Relaxed structures from a DFT study of Mg on Zn's site next to interstitial Li in ZnO (P63mc)

They can include metastable forms, forms that only their symmetry keeps from distorting, and reference structures, such as a clean host or a free molecule. Many lattices were held, and may come from another functional. Learned potentials proposed many of the starting structures, and made any amorphous part.

A supercell with the defect (1 Li, 1 Mg, 70 O and 69 Zn atoms, charge +1), relaxed in r2SCAN:
141
Lattice="0 11.2078 -5.2115 8.0885 -8.4059 -5.2115 -8.0885 -8.4059 -5.2115" pbc="T T T"
O 0.015 -3.731 -13.68
O 0.008 -9.339 -13.633
Zn -1.62 -4.637 -13.088
Zn 0.004 -7.465 -13.031
Zn 1.616 -4.674 -13.036
Zn -3.25 -1.88 -13.04
Zn 0.019 -1.878 -13.037
Zn 3.23 -1.851 -13.024
O 0.002 -13.062 -11.057
O 1.702 -10.319 -11.096
O 1.61 -4.679 -11.059
O -1.616 -4.576 -11.099
O -3.24 -1.844 -11.064
O 0.003 -1.845 -11.064
O -4.836 0.96 -11.103
O 1.601 0.957 -11.079
O -1.615 -10.227 -11.012
O -3.196 -7.488 -11.017
O -0.034 -7.492 -11.021
O 3.229 -7.479 -11.044
O 3.231 -1.857 -11.045
O -1.62 0.934 -11.019
O 4.852 0.934 -11.042
Zn 0.128 -9.41 -10.541
Zn -1.612 -6.394 -10.54
Zn 0.003 -14.94 -10.446
Zn 1.64 -12.175 -10.425
Zn -1.617 -12.132 -10.438
Zn 1.613 -6.542 -10.428
Zn -3.258 -3.701 -10.432
Zn 0.026 -3.7 -10.431
Zn 3.229 -3.733 -10.442
Zn -4.852 -0.896 -10.442
Zn -1.619 -0.947 -10.404
Zn 1.616 -0.906 -10.441
Zn 4.85 -0.932 -10.407
Zn -6.459 1.862 -10.429
Zn -3.245 1.862 -10.386
Zn 0 1.864 -10.389
Zn 3.231 1.866 -10.428
Zn 6.476 1.866 -10.423
Li -1.623 -8.41 -9.226
O -1.615 -12.171 -8.458
O 1.613 -12.113 -8.452
O -3.168 -9.299 -8.494
O -0.077 -9.296 -8.501
O -1.616 -6.629 -8.499
O -4.877 -6.529 -8.451
O 1.643 -6.527 -8.452
O -3.225 -3.76 -8.458
O -0.015 -3.761 -8.458
O -6.47 -3.742 -8.466
O 3.231 -3.741 -8.463
O -4.828 -0.926 -8.465
O 1.592 -0.932 -8.462
O 4.835 4.672 -8.468
O 3.221 -9.338 -8.446
O 4.861 -6.534 -8.444
O 6.473 -3.72 -8.434
O -1.619 -0.939 -8.438
O 4.843 -0.932 -8.416
O -6.466 1.86 -8.446
O -3.235 1.875 -8.424
O -0.005 1.869 -8.425
O 3.231 1.86 -8.444
O 6.472 1.876 -8.43
O -4.856 4.68 -8.424
O -1.616 4.679 -8.422
O 1.616 4.682 -8.425
Mg -4.81 -10.242 -7.854
Zn -6.437 -1.877 -7.874
Zn 3.201 -1.877 -7.863
Zn 4.846 -10.277 -7.812
Zn 1.579 -10.239 -7.843
Zn 3.257 -7.469 -7.817
Zn -4.861 -4.656 -7.822
Zn -1.622 -4.72 -7.839
Zn 1.619 -4.655 -7.818
Zn 4.853 -4.661 -7.832
Zn -3.23 -1.888 -7.82
Zn -0.01 -1.89 -7.82
Zn 6.471 -1.861 -7.81
Zn -4.848 0.932 -7.808
Zn -1.623 0.927 -7.804
Zn 1.611 0.929 -7.814
Zn 4.85 0.944 -7.814
Zn -3.234 3.746 -7.799
Zn -0.001 3.738 -7.804
Zn 3.229 3.732 -7.827
Zn -1.613 6.549 -7.796
Zn 1.629 6.558 -7.818
Zn -1.614 -10.375 -7.742
Zn -3.319 -7.416 -7.732
Zn 0.09 -7.421 -7.736
O -1.619 -4.7 -5.866
O 3.153 -1.911 -5.87
O -6.467 -7.475 -5.844
O -3.238 -7.473 -5.799
O 0 -7.475 -5.802
O 3.23 -7.472 -5.84
O 6.472 -7.474 -5.841
O -4.837 -4.69 -5.846
O 1.599 -4.689 -5.844
O 4.853 -4.657 -5.848
O -3.217 -1.889 -5.846
O -0.018 -1.888 -5.845
O -1.617 0.931 -5.829
O 1.623 0.932 -5.836
O -3.234 3.739 -5.827
O 0 3.74 -5.831
O 3.246 3.727 -5.848
O -1.62 6.546 -5.819
O 1.624 6.549 -5.836
O 0.006 9.338 -5.834
Zn 4.734 -0.999 -5.331
Zn -4.87 -6.54 -5.181
Zn -1.618 -6.538 -5.174
Zn 1.629 -6.54 -5.18
Zn 4.853 -6.534 -5.235
Zn -3.223 -3.753 -5.21
Zn -0.017 -3.752 -5.21
Zn 3.215 -3.778 -5.209
Zn -4.806 -0.939 -5.209
Zn -1.618 -0.936 -5.205
Zn 1.564 -0.93 -5.204
Zn -3.237 1.87 -5.212
Zn 0 1.874 -5.212
Zn 3.241 1.865 -5.217
Zn -1.616 4.674 -5.205
Zn 1.625 4.673 -5.233
Zn 0.003 7.472 -5.201
O -3.233 -3.738 -3.234
O 0.001 -3.735 -3.235
O 3.246 -3.7 -3.236
O -1.617 -0.943 -3.228
O 1.645 -0.94 -3.233
O -0.006 1.872 -3.234
Zn 0.012 -1.866 -2.606
Zn -1.615 0.926 -2.612
Zn 1.595 0.927 -2.612
Zn 0.001 3.741 -2.614
